Relaxed structures: P63/mcm Ti5Si3(10-10) on R32 Ni3S2(21-31)

3 cells of Ti5Si3(10-10) on 3 of Ni3S2(21-31), with [1-213] along [1-213]; the film is strained by +0.2% and −4.6% in the plane and +1.4% along its normal. The learned potential PET-MAD placed the film on the substrate, for up to three pairs of terminations. DFT then relaxed up to 6 Å on each side of the interface, with the rest of the substrate held and the rest of the film rigid, and the same atoms of each slab alone.

The interface (63 Ni, 42 S, 36 Si and 60 Ti atoms), relaxed in r2SCAN+rVV10:
201
Lattice="0.117 9.0261 0 -12.0641 0 0 0 0 38.4" pbc="T T F"
S -10.983 7.567 6.947
S -6.962 7.567 6.947
S -2.941 7.567 6.947
Ni -10.984 5.582 7.831
Ni -6.962 5.582 7.831
Ni -2.941 5.582 7.831
Ni -8.981 7.123 7.786
Ni -4.96 7.123 7.786
Ni -0.939 7.123 7.786
Ni -11.92 3.194 8.431
Ni -7.899 3.194 8.431
Ni -3.877 3.194 8.431
S -9.011 4.946 8.405
S -4.99 4.946 8.405
S -0.969 4.946 8.405
Ni -9.039 0.731 8.789
Ni -5.018 0.731 8.789
Ni -0.996 0.731 8.789
Ni -10.963 8.291 9.051
Ni -6.942 8.291 9.051
Ni -2.92 8.291 9.051
S -11.022 1.49 9.159
S -7.001 1.49 9.159
S -2.98 1.49 9.159
Ni -8.009 6.251 10.015
Ni -3.988 6.251 10.015
Ni 0.034 6.251 10.015
S -9.104 8.019 10.176
S -5.082 8.019 10.176
S -1.061 8.019 10.176
Ni -8.963 4.116 10.561
Ni -4.942 4.116 10.561
Ni -0.92 4.116 10.561
Ni -10.95 2.726 10.998
Ni -6.929 2.726 10.998
Ni -2.908 2.726 10.998
Ni -11.989 0.535 11.055
Ni -7.968 0.535 11.055
Ni -3.946 0.535 11.055
S -10.881 4.923 11.186
S -6.859 4.923 11.186
S -2.838 4.923 11.186
S -8.963 2.307 11.943
S -4.942 2.307 11.943
S -0.921 2.307 11.943
Ni -8.942 7.718 12.378
Ni -4.921 7.718 12.378
Ni -0.899 7.718 12.378
Ni -10.931 6.333 12.835
Ni -6.91 6.333 12.835
Ni -2.888 6.333 12.835
Ni -11.986 4.104 12.872
Ni -7.965 4.104 12.872
Ni -3.943 4.104 12.872
S -10.936 8.59 12.85
S -6.915 8.59 12.85
S -2.894 8.59 12.85
S -8.956 5.897 13.639
S -4.917 5.906 13.667
S -0.892 5.896 13.666
Ni -9.058 2.266 14.219
Ni -5.035 2.312 14.259
Ni -1.003 2.328 14.255
S -3.022 3.068 14.64
Ni -11.915 7.66 14.628
Ni -7.956 7.676 14.625
Ni -11.06 0.886 14.688
Ni -7.004 0.894 14.711
Ni -2.975 0.851 14.66
S -11.037 3.107 14.722
S -7.062 3.117 14.687
Ni -3.852 7.65 14.667
S -4.995 0.404 15.591
S -0.993 0.384 15.593
S -9.007 0.465 15.56
Ni -8.968 5.649 15.743
Ni -4.937 5.825 15.797
Ni -0.799 5.751 15.797
S -2.815 6.213 16.176
S -6.98 6.449 16.164
S -10.893 6.552 16.232
Ni -8.533 3.283 16.395
Ni -2.148 3.869 16.416
Ni -4.007 2.206 16.521
Ni -6.069 3.753 16.486
Ni -10.914 4.329 16.487
Ni -0.075 2.192 16.596
Ni -8.948 0.767 17.78
Ni -3.768 5.141 17.789
Ni -7.714 5.204 17.812
Ni -4.726 0.212 17.955
Ni -1.087 0.267 18.026
Ni -10.747 7.954 17.999
S -0.768 3.848 18.084
Ni -7.032 7.5 18.077
S -11.035 1.161 18.233
S -2.93 1.395 18.199
S -4.873 7.001 18.281
S -8.856 3.539 18.484
S -5.389 3.766 18.503
S -6.939 0.56 18.598
S -0.658 7.102 18.601
S -9.118 6.741 18.714
Ni -2.839 7.383 18.945
Ni -10.888 4.271 18.973
Ti -0.45 2.193 20.023
Ti -1.425 5.234 19.981
Ti -9.573 2.16 20.182
Ti -4.491 5.308 20.171
Ti -8.417 8.334 20.224
Ti -5.46 8.253 20.229
Ti -5.018 2.198 20.325
Ti -3.01 0.751 20.436
Ti -7.012 3.767 20.388
Ti -10.986 6.74 20.472
Ti -8.999 5.228 20.558
Ti -0.906 8.267 20.64
Si -2.823 3.329 21.027
Si -6.78 6.274 21.128
Si -10.852 0.207 21.162
Si -7.228 1.292 21.194
Si -11.261 4.188 21.152
Si -3.121 7.215 21.181
Si -5.248 4.138 22.349
Si -4.772 0.337 22.381
Si -1.261 1.169 22.37
Si -8.744 3.298 22.382
Si -0.689 6.281 22.362
Si -9.233 7.178 22.411
Ti -11.049 2.222 22.806
Ti -1.002 3.713 22.808
Ti -2.977 5.237 22.817
Ti -4.957 6.751 22.84
Ti -6.935 8.267 22.812
Ti -9.044 0.732 22.856
Ti -3.525 2.265 23.371
Ti -10.458 5.208 23.372
Ti -7.523 5.249 23.417
Ti -11.519 8.237 23.435
Ti -2.366 8.245 23.4
Ti -6.471 2.246 23.471
Ti -4.942 0.02 24.962
Si -7.602 0.581 24.993
Si -10.509 0.871 24.984
Ti -1.098 1.456 24.964
Ti -8.937 3.015 24.967
Si -11.6 3.597 24.971
Si -2.417 3.876 24.979
Ti -5.075 4.463 24.953
Ti -0.854 6.015 24.956
Si -3.505 6.612 24.98
Si -6.405 6.895 24.983
Ti -9.057 7.469 24.977
Ti -6.51 2.202 26.625
Ti -3.518 2.268 26.625
Ti -10.492 5.211 26.625
Ti -7.501 5.277 26.625
Ti -2.41 8.22 26.625
Ti -11.483 8.285 26.625
Ti -9.056 0.729 27.121
Ti -11.047 2.235 27.124
Ti -0.975 3.738 27.121
Ti -2.965 5.244 27.124
Ti -4.957 6.746 27.121
Ti -6.947 8.252 27.124
Si -4.82 0.31 27.546
Si -1.227 1.149 27.546
Si -8.802 3.319 27.546
Si -5.209 4.158 27.546
Si -0.72 6.327 27.546
Si -9.192 7.166 27.546
Si -10.854 0.327 28.919
Si -7.256 1.131 28.917
Si -2.772 3.336 28.919
Si -11.238 4.14 28.917
Si -6.754 6.344 28.919
Si -3.156 7.149 28.917
Ti -3.024 0.727 29.303
Ti -7.006 3.736 29.303
Ti -10.988 6.745 29.303
Ti -5.014 2.235 29.411
Ti -8.996 5.244 29.411
Ti -0.914 8.253 29.411
Ti -9.516 2.247 29.89
Ti -0.512 2.22 29.891
Ti -4.494 5.229 29.891
Ti -1.435 5.256 29.89
Ti -8.477 8.238 29.891
Ti -5.417 8.264 29.89
Ti -11.099 0.052 31.372
Ti -7.015 1.413 31.37
Ti -3.017 3.061 31.372
Ti -10.998 4.421 31.37
Ti -6.999 6.069 31.372
Ti -2.916 7.43 31.37
Si -1.734 0.699 31.549
Si -4.318 0.767 31.548
Si -5.716 3.708 31.549
Si -8.3 3.776 31.548
Si -9.698 6.716 31.549
Si -0.218 6.784 31.548

The strained slab of P63/mcm Ti5Si3(10-10) alone (36 Si and 60 Ti atoms), relaxed in r2SCAN+rVV10:
96
Lattice="0.117 9.0261 0 -12.0641 0 0 0 0 25.6" pbc="T T F"
Ti -0.517 2.115 7.13
Ti -9.53 2.305 7.13
Ti -4.5 5.123 7.13
Ti -1.448 5.313 7.131
Ti -8.482 8.132 7.13
Ti -5.431 8.323 7.13
Ti -3.033 0.706 7.491
Ti -7.014 3.714 7.491
Ti -10.996 6.722 7.491
Ti -5.023 2.209 7.567
Ti -9.006 5.218 7.567
Ti -0.924 8.226 7.569
Si -10.843 0.284 7.883
Si -7.288 1.128 7.883
Si -2.761 3.292 7.885
Si -11.269 4.137 7.885
Si -6.743 6.301 7.884
Si -3.188 7.146 7.881
Si -4.774 0.277 9.355
Si -1.29 1.133 9.354
Si -8.757 3.286 9.355
Si -5.271 4.141 9.354
Si -0.674 6.294 9.355
Si -9.254 7.15 9.355
Ti -9.065 0.705 9.729
Ti -11.056 2.21 9.694
Ti -0.983 3.713 9.73
Ti -2.974 5.219 9.693
Ti -4.965 6.722 9.729
Ti -6.956 8.227 9.694
Ti -6.505 2.163 10.275
Ti -3.542 2.256 10.276
Ti -10.486 5.172 10.277
Ti -7.525 5.264 10.276
Ti -2.405 8.18 10.275
Ti -11.507 8.273 10.275
Si -7.617 0.559 11.885
Si -10.512 0.852 11.885
Ti -1.097 1.433 11.887
Ti -8.951 2.986 11.886
Si -11.6 3.567 11.886
Si -2.43 3.861 11.885
Ti -5.079 4.441 11.886
Ti -0.869 5.995 11.887
Si -3.518 6.576 11.885
Si -6.412 6.869 11.885
Ti -9.061 7.45 11.887
Ti -4.852 9.003 11.887
Ti -6.519 2.177 13.53
Ti -3.527 2.243 13.531
Ti -10.501 5.186 13.53
Ti -7.51 5.252 13.531
Ti -2.419 8.194 13.53
Ti -11.492 8.26 13.531
Ti -9.065 0.704 14.027
Ti -11.056 2.21 14.03
Ti -0.984 3.712 14.027
Ti -2.974 5.219 14.03
Ti -4.966 6.721 14.027
Ti -6.956 8.227 14.03
Si -4.829 0.285 14.452
Si -1.236 1.124 14.452
Si -8.811 3.294 14.452
Si -5.218 4.133 14.452
Si -0.729 6.302 14.452
Si -9.201 7.141 14.452
Si -10.862 0.302 15.825
Si -7.265 1.106 15.823
Si -2.781 3.31 15.825
Si -11.247 4.115 15.823
Si -6.763 6.319 15.825
Si -3.165 7.124 15.823
Ti -3.033 0.702 16.209
Ti -7.015 3.711 16.209
Ti -10.997 6.719 16.209
Ti -5.023 2.21 16.317
Ti -9.005 5.219 16.317
Ti -0.923 8.228 16.317
Ti -9.525 2.222 16.796
Ti -0.521 2.195 16.797
Ti -4.503 5.204 16.797
Ti -1.444 5.231 16.796
Ti -8.486 8.213 16.797
Ti -5.426 8.239 16.796
Ti -11.107 0.027 18.278
Ti -7.024 1.387 18.276
Ti -3.026 3.035 18.278
Ti -11.007 4.396 18.276
Ti -7.008 6.044 18.278
Ti -2.925 7.405 18.276
Si -4.327 0.742 18.454
Si -1.742 0.674 18.455
Si -5.725 3.683 18.455
Si -8.309 3.751 18.454
Si -9.707 6.691 18.455
Si -0.227 6.759 18.454

The interface (63 Ni, 42 S, 36 Si and 60 Ti atoms), relaxed in r2SCAN+rVV10:
201
Lattice="0.117 9.0261 0 -12.0641 0 0 0 0 38.4" pbc="T T F"
S -10.983 7.567 6.899
S -6.962 7.567 6.899
S -2.941 7.567 6.899
Ni -8.981 7.123 7.737
Ni -4.96 7.123 7.737
Ni -0.939 7.123 7.737
Ni -10.984 5.582 7.782
Ni -6.962 5.582 7.782
Ni -2.941 5.582 7.782
Ni -11.92 3.194 8.382
Ni -7.899 3.194 8.382
Ni -3.877 3.194 8.382
S -9.011 4.946 8.356
S -4.99 4.946 8.356
S -0.969 4.946 8.356
Ni -9.039 0.731 8.741
Ni -5.018 0.731 8.741
Ni -0.996 0.731 8.741
Ni -10.963 8.291 9.002
Ni -6.942 8.291 9.002
Ni -2.92 8.291 9.002
S -11.022 1.49 9.11
S -7.001 1.49 9.11
S -2.98 1.49 9.11
Ni -8.009 6.251 9.966
Ni -3.988 6.251 9.966
Ni 0.034 6.251 9.966
S -9.104 8.019 10.128
S -5.082 8.019 10.128
S -1.061 8.019 10.128
Ni -8.963 4.116 10.513
Ni -4.942 4.116 10.513
Ni -0.92 4.116 10.513
Ni -10.95 2.726 10.949
Ni -6.929 2.726 10.949
Ni -2.908 2.726 10.949
Ni -11.989 0.535 11.007
Ni -7.968 0.535 11.007
Ni -3.946 0.535 11.007
S -10.881 4.923 11.137
S -6.859 4.923 11.137
S -2.838 4.923 11.137
S -8.963 2.307 11.894
S -4.942 2.307 11.894
S -0.921 2.307 11.894
Ni -8.942 7.718 12.329
Ni -4.921 7.718 12.329
Ni -0.899 7.718 12.329
Ni -11.986 4.104 12.823
Ni -7.965 4.104 12.823
Ni -3.943 4.104 12.823
Ni -10.931 6.333 12.786
Ni -6.91 6.333 12.786
Ni -2.888 6.333 12.786
S -10.936 8.59 12.802
S -6.915 8.59 12.802
S -2.894 8.59 12.802
S -8.927 5.916 13.724
S -4.957 5.93 13.724
S -0.884 5.908 13.69
Ni -9.011 2.315 14.13
Ni -5.023 2.303 14.115
Ni -0.955 2.278 14.099
S -2.969 3.137 14.524
Ni -10.993 0.893 14.566
Ni -6.988 0.914 14.586
Ni -2.984 0.911 14.557
S -11.017 3.136 14.643
Ni -11.949 7.698 14.573
Ni -3.928 7.726 14.593
S -7.015 3.184 14.682
Ni -7.915 7.693 14.653
S -8.988 0.523 15.432
S -0.99 0.493 15.376
S -4.991 0.499 15.494
Ni -8.948 5.866 16.023
Ni -4.968 5.934 16
Ni -0.84 5.915 15.984
S -2.837 6.684 16.094
Ni -2.9 4.516 16.234
S -10.905 6.704 16.192
Ni -3.981 2.3 16.347
Ni -12.025 2.102 16.477
Ni -8.033 2.272 16.47
Ni -10.962 4.444 16.496
S -7.021 6.796 16.521
Ni -6.954 4.576 16.683
S -0.952 3.958 17.112
S -4.845 4.126 17.236
S -8.993 4.087 17.45
Ni -4.93 0.491 17.849
S -11.072 0.582 17.923
S -6.962 1.242 18.047
Ni -2.136 7.187 18.028
Ni -11.699 7.558 17.964
S -3.017 1.509 18.176
S -4.314 7.449 18.386
Ni -6.798 7.999 18.404
Ni -8.463 6.041 18.538
Ni -9.003 0.53 18.571
Ni -3 4.441 18.679
Ni -0.397 5.31 18.665
Ni -1.047 0.737 18.753
S -10.488 6.255 19.556
S -1.06 7.763 19.875
Si -8.213 7.849 20.163
Si -9.458 1.744 20.344
Ti -10.729 4.03 20.311
Si -1.469 4.332 20.328
Si -4.484 4.553 20.326
Si -5.563 7.677 20.325
Ti -10.888 8.598 20.256
Ti -6.842 1.069 20.371
Si -0.371 2.059 20.355
Ti -3.123 2.256 20.363
Ti -7.007 5.338 20.386
Ti -3.096 6.75 20.368
Ti -1.506 0.224 21.848
Ti -0.408 6.159 21.816
Ti -9.418 6.224 21.865
Ti -4.5 0.152 22.02
Ti -8.427 3.181 22.028
Ti -5.479 3.153 22.054
Ti -9.014 0.148 22.374
Ti -10.984 1.677 22.4
Ti -4.934 6.18 22.393
Ti -6.937 7.678 22.449
Ti -0.931 3.2 22.523
Ti -2.941 4.681 22.46
Si -11.162 8.126 22.834
Si -6.789 1.23 22.933
Si -3.163 2.083 22.913
Si -10.726 4.279 22.854
Si -7.164 5.117 22.914
Si -2.681 7.26 22.884
Si -0.719 1.231 24.236
Si -1.152 5.142 24.244
Si -8.703 7.258 24.246
Si -9.22 2.075 24.27
Si -4.717 4.269 24.287
Si -5.131 8.097 24.271
Ti -2.986 0.162 24.673
Ti -4.973 1.661 24.695
Ti -6.969 3.177 24.689
Ti -8.966 4.68 24.682
Ti -10.957 6.192 24.651
Ti -0.872 7.695 24.652
Ti -10.511 0.118 25.174
Ti -7.535 0.174 25.222
Ti -11.507 3.21 25.177
Ti -2.415 3.167 25.211
Ti -6.415 6.161 25.217
Ti -3.43 6.216 25.207
Ti -0.875 0.946 26.828
Si -3.532 1.536 26.827
Si -6.426 1.808 26.827
Ti -9.08 2.398 26.828
Ti -4.858 3.954 26.828
Si -7.514 4.545 26.827
Si -10.408 4.817 26.827
Ti -0.998 5.407 26.828
Ti -8.84 6.963 26.828
Si -11.496 7.554 26.827
Si -2.326 7.825 26.827
Ti -4.981 8.415 26.828
Ti -10.504 0.125 28.423
Ti -7.533 0.205 28.423
Ti -2.422 3.134 28.423
Ti -11.515 3.213 28.423
Ti -6.404 6.143 28.423
Ti -3.434 6.222 28.423
Ti -2.986 0.167 29.015
Ti -4.979 1.669 28.974
Ti -6.969 3.175 29.015
Ti -8.961 4.678 28.974
Ti -10.951 6.184 29.015
Ti -0.88 7.686 28.974
Si -0.699 1.248 29.351
Si -9.255 2.091 29.352
Si -4.681 4.257 29.351
Si -1.174 5.1 29.352
Si -8.664 7.266 29.351
Si -5.156 8.109 29.352
Si -6.745 1.232 30.829
Si -3.213 2.106 30.832
Si -10.727 4.241 30.829
Si -7.196 5.114 30.832
Si -2.645 7.25 30.829
Si -11.178 8.123 30.832
Ti -9.017 0.164 31.12
Ti -0.936 3.173 31.12
Ti -4.918 6.182 31.12
Ti -11.011 1.67 31.192
Ti -2.929 4.679 31.192
Ti -6.912 7.687 31.192
Ti -4.498 0.075 31.58
Ti -1.479 0.255 31.576
Ti -8.48 3.083 31.58
Ti -5.462 3.264 31.576
Ti -0.399 6.092 31.58
Ti -9.444 6.273 31.576

The strained slab of P63/mcm Ti5Si3(10-10) alone (36 Si and 60 Ti atoms), relaxed in r2SCAN+rVV10:
96
Lattice="0.117 9.0261 0 -12.0641 0 0 0 0 25.6" pbc="T T F"
Si -9.677 1.604 7.125
Si -0.248 1.716 7.125
Si -1.596 4.612 7.125
Si -4.23 4.724 7.125
Si -5.578 7.621 7.125
Si -8.213 7.733 7.125
Ti -6.988 0.974 7.296
Ti -2.938 2.345 7.296
Ti -10.97 3.983 7.296
Ti -6.92 5.354 7.296
Ti -2.889 6.991 7.296
Ti -10.902 8.364 7.296
Ti -4.495 0.139 8.78
Ti -1.448 0.173 8.78
Ti -8.478 3.148 8.78
Ti -5.43 3.181 8.781
Ti -9.412 6.19 8.78
Ti -0.396 6.157 8.78
Ti -9.004 0.155 9.272
Ti -10.995 1.66 9.346
Ti -0.922 3.164 9.272
Ti -2.913 4.669 9.346
Ti -4.904 6.173 9.272
Ti -6.895 7.678 9.346
Si -6.76 1.257 9.76
Si -3.165 2.063 9.76
Si -10.743 4.266 9.759
Si -7.148 5.072 9.76
Si -2.661 7.274 9.759
Si -11.13 8.081 9.759
Si -0.728 1.246 11.13
Si -9.197 2.075 11.13
Si -4.71 4.254 11.13
Si -1.116 5.084 11.13
Si -8.693 7.263 11.13
Si -5.098 8.093 11.13
Ti -2.971 0.156 11.554
Ti -4.963 1.661 11.551
Ti -6.954 3.165 11.554
Ti -8.945 4.669 11.55
Ti -10.936 6.173 11.554
Ti -0.863 7.678 11.55
Ti -10.502 0.131 12.069
Ti -7.506 0.181 12.069
Ti -2.42 3.139 12.069
Ti -11.488 3.19 12.069
Ti -6.402 6.148 12.069
Ti -3.406 6.199 12.069
Ti -0.86 0.934 13.701
Si -3.516 1.525 13.7
Si -6.41 1.797 13.7
Ti -9.064 2.387 13.701
Ti -4.842 3.943 13.701
Si -7.498 4.534 13.7
Si -10.392 4.805 13.7
Ti -0.983 5.396 13.701
Ti -8.825 6.952 13.701
Si -11.481 7.543 13.7
Si -2.311 7.814 13.7
Ti -4.965 8.404 13.701
Ti -10.488 0.114 15.297
Ti -7.517 0.194 15.296
Ti -2.406 3.123 15.297
Ti -11.5 3.202 15.296
Ti -6.389 6.131 15.297
Ti -3.418 6.211 15.296
Ti -4.963 1.658 15.847
Ti -8.946 4.667 15.847
Ti -0.864 7.675 15.847
Ti -2.971 0.156 15.888
Ti -6.953 3.164 15.888
Ti -10.935 6.173 15.888
Si -0.683 1.237 16.224
Si -9.24 2.08 16.226
Si -4.666 4.246 16.224
Si -1.158 5.089 16.226
Si -8.648 7.255 16.224
Si -5.141 8.098 16.226
Si -6.729 1.221 17.703
Si -3.198 2.094 17.705
Si -10.711 4.23 17.703
Si -7.18 5.103 17.705
Si -2.63 7.239 17.703
Si -11.162 8.112 17.705
Ti -9.002 0.153 17.993
Ti -0.92 3.162 17.993
Ti -4.902 6.171 17.993
Ti -10.995 1.659 18.066
Ti -2.914 4.668 18.066
Ti -6.896 7.676 18.066
Ti -1.464 0.244 18.45
Ti -5.446 3.253 18.45
Ti -9.428 6.261 18.45
Ti -4.482 0.063 18.453
Ti -8.465 3.072 18.453
Ti -0.383 6.081 18.453

The interface (63 Ni, 42 S, 36 Si and 60 Ti atoms), relaxed in r2SCAN+rVV10:
201
Lattice="0.117 9.0261 0 -12.0641 0 0 0 0 38.4" pbc="T T F"
S -10.983 7.567 6.913
S -6.962 7.567 6.913
S -2.941 7.567 6.913
Ni -10.984 5.582 7.796
Ni -6.962 5.582 7.796
Ni -2.941 5.582 7.796
Ni -8.981 7.123 7.751
Ni -4.96 7.123 7.751
Ni -0.939 7.123 7.751
Ni -11.92 3.194 8.396
Ni -7.899 3.194 8.396
Ni -3.877 3.194 8.396
S -9.011 4.946 8.37
S -4.99 4.946 8.37
S -0.969 4.946 8.37
Ni -9.039 0.731 8.755
Ni -5.018 0.731 8.755
Ni -0.996 0.731 8.755
Ni -10.963 8.291 9.016
Ni -6.942 8.291 9.016
Ni -2.92 8.291 9.016
S -11.022 1.49 9.124
S -7.001 1.49 9.124
S -2.98 1.49 9.124
Ni -8.009 6.251 9.98
Ni -3.988 6.251 9.98
Ni 0.034 6.251 9.98
S -9.104 8.019 10.142
S -5.082 8.019 10.142
S -1.061 8.019 10.142
Ni -8.963 4.116 10.527
Ni -4.942 4.116 10.527
Ni -0.92 4.116 10.527
Ni -11.989 0.535 11.021
Ni -7.968 0.535 11.021
Ni -3.946 0.535 11.021
Ni -10.95 2.726 10.963
Ni -6.929 2.726 10.963
Ni -2.908 2.726 10.963
S -10.881 4.923 11.151
S -6.859 4.923 11.151
S -2.838 4.923 11.151
S -8.963 2.307 11.908
S -4.942 2.307 11.908
S -0.921 2.307 11.908
Ni -8.942 7.718 12.343
Ni -4.921 7.718 12.343
Ni -0.899 7.718 12.343
Ni -11.986 4.104 12.837
Ni -7.965 4.104 12.837
Ni -3.943 4.104 12.837
Ni -10.931 6.333 12.8
Ni -6.91 6.333 12.8
Ni -2.888 6.333 12.8
S -10.936 8.59 12.816
S -6.915 8.59 12.816
S -2.894 8.59 12.816
S -8.953 5.924 13.692
S -4.904 5.929 13.691
S -0.883 5.941 13.667
Ni -9.017 2.319 14.104
Ni -4.986 2.264 14.134
Ni -0.972 2.242 14.156
Ni -6.941 0.912 14.599
Ni -2.97 0.882 14.648
S -11.04 3.097 14.607
S -2.981 3.086 14.581
S -6.947 3.179 14.589
Ni -7.957 7.744 14.614
Ni -11.008 0.881 14.73
Ni -11.92 7.708 14.687
Ni -3.886 7.711 14.668
S -8.92 0.642 15.466
S -5.002 0.458 15.604
S -1.007 0.508 15.659
Ni -8.969 5.888 15.937
Ni -4.879 5.881 15.906
Ni -0.925 5.883 15.851
Ni -2.941 4.495 16.25
S -6.888 6.706 16.169
Ni -7.955 2.326 16.396
Ni -4.053 2.252 16.442
Ni -10.964 4.43 16.369
Ni -6.925 4.557 16.433
S -11.035 6.565 16.416
S -2.816 6.747 16.354
Ni -0.044 2.288 16.521
Ni -9.872 8.286 16.562
S -0.997 4.155 17.094
S -8.96 4.056 17.168
S -4.925 4.095 17.229
Ni -5.273 0.364 18.073
Ni -1.49 0.77 18.172
Ni -9.065 1.025 18.183
Ni -6.843 7.296 18.248
S -6.976 1.643 18.324
Ni -3.714 5.461 18.382
Ni 0.008 5.715 18.428
S -8.838 7.979 18.404
Ni -2.029 7.204 18.517
S -4.702 7.301 18.53
S -3.557 1.708 18.574
S -11.894 2.353 18.789
S -0.047 8.118 18.8
Ni -8.131 4.909 18.953
Si -1.895 5.096 19.811
Si -6.625 3.161 19.906
Si -10.282 5.717 19.936
Si -9.993 2.049 20.015
Ti -6.009 5.592 20.14
Si -2.334 8.884 20.056
Si -5.911 8.205 20.157
Ti -2.072 2.458 20.285
Ti -4.144 3.876 20.256
Ti -10.106 8.443 20.324
Ti -8.115 6.947 20.447
Ti -0.168 0.854 20.532
Ti -7.782 1.005 20.691
Ti -11.753 3.891 20.683
Ti -4.656 1.13 20.81
Ti -3.616 6.914 20.77
Ti -0.567 6.955 20.907
Ti -8.761 3.987 21.096
Si -4.667 5.325 22.436
Ti -2.22 0.172 22.521
Ti -10.128 1.741 22.536
Si -0.711 2.416 22.496
Si -3.517 2.628 22.473
Ti -6.197 3.11 22.474
Ti -1.985 4.809 22.461
Si -7.412 5.576 22.496
Ti -10.161 6.185 22.51
Si -8.64 8.42 22.486
Si -11.471 8.532 22.548
Ti -5.942 7.798 22.559
Ti -7.622 0.957 24.129
Ti -4.624 1.021 24.129
Ti -11.587 3.963 24.114
Ti -3.518 6.952 24.106
Ti -8.599 4.03 24.163
Ti -0.53 7.019 24.182
Ti -0.09 0.996 24.628
Ti -2.097 2.49 24.65
Ti -4.07 3.998 24.634
Ti -6.052 5.498 24.647
Ti -8.048 7.001 24.635
Ti -10.043 8.509 24.665
Si -9.889 2.063 25.064
Si -6.333 2.913 25.065
Si -1.808 5.071 25.064
Si -10.315 5.922 25.065
Si -5.79 8.08 25.064
Si -2.233 8.93 25.065
Si -3.856 2.063 26.469
Si -0.301 2.913 26.468
Si -7.838 5.072 26.469
Si -4.283 5.921 26.468
Si -11.821 8.08 26.469
Si -8.266 8.93 26.468
Ti -6.12 0.984 26.863
Ti -8.111 2.488 26.872
Ti -10.102 3.993 26.863
Ti -0.03 5.496 26.872
Ti -2.021 7.001 26.863
Ti -4.012 8.505 26.872
Ti -1.585 0.949 27.384
Ti -10.656 1.019 27.384
Ti -5.567 3.958 27.384
Ti -2.574 4.028 27.384
Ti -9.55 6.966 27.384
Ti -6.556 7.037 27.384
Ti -8.248 0.162 28.985
Ti -3.992 1.807 28.984
Si -6.686 2.367 29.036
Si -9.536 2.61 29.037
Ti -0.166 3.17 28.985
Ti -7.974 4.816 28.984
Si -10.668 5.375 29.036
Si -1.454 5.619 29.037
Ti -4.149 6.179 28.985
Ti -11.957 7.824 28.984
Si -2.587 8.384 29.036
Si -5.437 8.627 29.037
Ti -1.591 0.936 30.7
Ti -10.647 1.038 30.708
Ti -5.574 3.945 30.7
Ti -2.565 4.047 30.708
Ti -9.556 6.954 30.7
Ti -6.548 7.055 30.708
Ti -6.121 0.984 31.179
Ti -8.11 2.488 31.245
Ti -10.104 3.993 31.179
Ti -0.028 5.497 31.245
Ti -2.022 7.001 31.179
Ti -4.011 8.506 31.245
Si -3.856 2.051 31.564
Si -0.307 2.931 31.565
Si -7.839 5.059 31.564
Si -4.289 5.94 31.565
Si -11.821 8.068 31.564
Si -8.271 8.949 31.565

The strained slab of P63/mcm Ti5Si3(10-10) alone (36 Si and 60 Ti atoms), relaxed in r2SCAN+rVV10:
96
Lattice="0.117 9.0261 0 -12.0641 0 0 0 0 25.6" pbc="T T F"
Si -9.837 2.12 6.979
Si -6.29 2.995 6.978
Si -1.755 5.129 6.979
Si -10.273 6.004 6.979
Si -5.737 8.137 6.979
Si -2.191 9.013 6.979
Ti -2.031 2.557 7.316
Ti -6.014 5.566 7.316
Ti -9.996 8.575 7.316
Ti -0.041 1.054 7.398
Ti -4.023 4.063 7.398
Ti -8.005 7.071 7.398
Ti -7.562 1.008 7.881
Ti -4.583 1.099 7.88
Ti -11.544 4.016 7.881
Ti -8.565 4.108 7.88
Ti -3.462 7.025 7.881
Ti -0.483 7.117 7.88
Si -0.609 2.449 9.513
Si -3.454 2.666 9.513
Si -4.591 5.458 9.514
Si -7.437 5.675 9.513
Si -8.573 8.466 9.513
Si -11.419 8.684 9.513
Ti -2.145 0.263 9.563
Ti -10 1.844 9.563
Ti -6.127 3.272 9.563
Ti -1.918 4.852 9.563
Ti -10.11 6.281 9.563
Ti -5.901 7.861 9.563
Ti -7.566 1.019 11.17
Ti -4.579 1.088 11.17
Ti -11.548 4.027 11.17
Ti -8.562 4.097 11.17
Ti -3.466 7.036 11.17
Ti -0.48 7.105 11.17
Ti -0.041 1.053 11.674
Ti -2.032 2.558 11.678
Ti -4.023 4.062 11.674
Ti -6.014 5.566 11.678
Ti -8.005 7.07 11.674
Ti -9.996 8.575 11.678
Si -9.842 2.132 12.099
Si -6.285 2.982 12.1
Si -1.76 5.141 12.099
Si -10.268 5.991 12.1
Si -5.743 8.15 12.099
Si -2.186 9 12.1
Si -3.809 2.132 13.504
Si -0.254 2.982 13.503
Si -7.791 5.141 13.504
Si -4.236 5.991 13.503
Si -11.773 8.15 13.504
Si -8.218 9 13.503
Ti -6.073 1.054 13.898
Ti -8.064 2.557 13.907
Ti -10.055 4.062 13.898
Ti 0.018 5.566 13.907
Ti -1.973 7.071 13.898
Ti -3.965 8.575 13.907
Ti -1.538 1.018 14.419
Ti -10.608 1.089 14.419
Ti -5.52 4.027 14.419
Ti -2.526 4.097 14.419
Ti -9.502 7.036 14.419
Ti -6.509 7.106 14.419
Ti -8.201 0.231 16.02
Ti -3.945 1.877 16.019
Ti -0.119 3.24 16.02
Ti -7.927 4.885 16.019
Ti -4.101 6.249 16.02
Ti -11.909 7.894 16.019
Si -6.639 2.436 16.071
Si -9.489 2.68 16.072
Si -10.621 5.445 16.071
Si -1.407 5.688 16.072
Si -2.539 8.454 16.071
Si -5.389 8.697 16.072
Ti -1.544 1.006 17.735
Ti -10.6 1.108 17.743
Ti -5.526 4.015 17.735
Ti -2.518 4.116 17.743
Ti -9.509 7.023 17.735
Ti -6.5 7.125 17.743
Ti -6.074 1.054 18.214
Ti -10.056 4.062 18.214
Ti -1.975 7.071 18.214
Ti -8.062 2.558 18.28
Ti 0.019 5.567 18.28
Ti -3.963 8.575 18.28
Si -3.809 2.12 18.6
Si -0.259 3.001 18.601
Si -7.791 5.129 18.6
Si -4.242 6.01 18.601
Si -11.774 8.138 18.6
Si -8.224 9.018 18.601
